Relaxed point defects in Mn8Sb16O33 (P1)

Each is one defect in a periodic cell, named by the atoms that it adds and removes. Nearby atoms may have rearranged, and its site needn't be the most stable one. Unless it was free, the lattice is the bulk crystal's, which may come from another functional.

One O vacancy (Mn16O65Sb32), relaxed in r2SCAN+U:
113
Lattice="8.9859 -8.477 -0.0603 9.0556 8.488 -0.0243 9.1819 16.9319 12.0453" pbc="T T T"
O 14.841 0.879 -0.052
Sb 10.576 -6.912 -0.038
Sb 6.136 -5.681 -0.015
O 10.338 -4.98 -0.044
O 7.689 -3.444 -0.018
Sb 11.85 -2.519 -0.043
Sb 7.379 -1.499 -0.038
O 3.198 -0.848 0.007
O 12.14 -0.54 -0.031
O 5.751 0.858 -0.012
Sb 10.884 1.409 -0.008
Sb 6.068 2.772 0
O 10.335 3.261 -0.029
O 7.823 5.076 -0.003
Sb 12.007 5.718 -0.032
Sb 7.514 6.988 -0.008
O 9.376 0.368 0.07
O 15.168 -1.558 1.441
Mn 9.028 -4.186 1.482
O 10.557 -2.548 1.472
O 6.055 -1.592 1.506
Mn 4.503 -0.008 1.51
Mn 13.649 0.033 1.503
O 2.944 1.587 1.507
O 7.38 2.732 1.525
O 16.524 2.682 1.46
Mn 9.072 4.165 1.479
O 10.69 5.724 1.49
O 12.056 1.593 1.555
O 12.625 -1.182 2.932
O 19.011 3.051 2.933
Sb 10.688 -1.27 3.023
O 14.543 1.237 2.999
Sb 7.373 1.337 2.963
Sb 16.473 1.357 2.97
O 9.993 3.004 3.013
O 8.18 5.449 2.987
O 17.155 5.486 2.978
Sb 6.254 5.573 3.002
Sb 15.222 5.58 2.984
Sb 10.721 7.093 2.969
O 12.647 7.244 2.994
O 14.495 9.701 2.984
Sb 11.955 11.388 3
Sb 11.916 2.939 3.058
O 19.712 5.814 4.445
Mn 13.585 -0.008 4.469
O 12.006 1.571 4.517
O 7.474 2.656 4.495
O 16.543 2.664 4.49
Mn 9.062 4.225 4.509
Mn 18.103 4.262 4.458
O 10.66 5.804 4.51
O 6.182 6.908 4.506
O 15.155 6.9 4.499
Mn 13.59 8.474 4.485
O 12.004 10.033 4.484
O 21.347 7.647 5.947
Sb 15.192 2.73 5.983
O 10.372 3.4 6.006
O 16.827 5.078 5.984
Sb 12.013 5.722 5.997
Sb 7.498 6.994 6.027
Sb 16.519 7 5.971
O 12.328 7.641 6.024
O 5.888 9.288 6.043
O 14.909 9.295 5.987
Sb 10.7 9.959 6.007
Sb 19.722 9.966 5.993
Sb 15.23 11.213 5.995
O 10.407 11.881 6.013
O 16.863 13.561 5.995
Sb 12.047 14.204 6.017
O 15.234 6.916 7.518
Mn 13.643 8.468 7.512
O 21.056 10.041 7.49
O 12.067 10.052 7.485
O 16.598 11.135 7.473
Mn 9.118 12.702 7.53
Mn 18.16 12.737 7.5
O 10.717 14.272 7.525
O 19.772 14.284 7.507
O 15.218 15.382 7.5
Mn 13.645 16.946 7.532
O 7.528 11.129 7.551
Sb 15.316 5.561 9.004
O 14.612 9.704 8.984
Sb 16.544 9.823 8.989
Sb 11.981 11.388 8.972
Sb 21.019 11.374 8.992
O 10.058 11.463 9.005
O 19.09 11.517 9.004
O 17.225 13.946 9.002
Sb 15.291 14.033 8.989
O 12.718 15.71 9.024
Sb 19.829 15.68 8.958
O 21.766 15.761 9.028
O 14.57 18.165 9.03
Sb 16.503 18.291 9.049
O 8.257 13.914 9.072
Sb 10.793 15.558 9.069
O 21.161 18.49 10.415
O 16.617 11.143 10.502
Mn 18.182 12.752 10.5
O 10.783 14.186 10.545
O 19.708 14.404 10.511
O 15.174 15.315 10.518
O 24.313 15.373 10.5
Mn 13.655 16.931 10.529
Mn 22.8 16.973 10.458
O 16.538 19.672 10.5
Mn 18.225 21.107 10.536
O 12.087 18.516 10.55
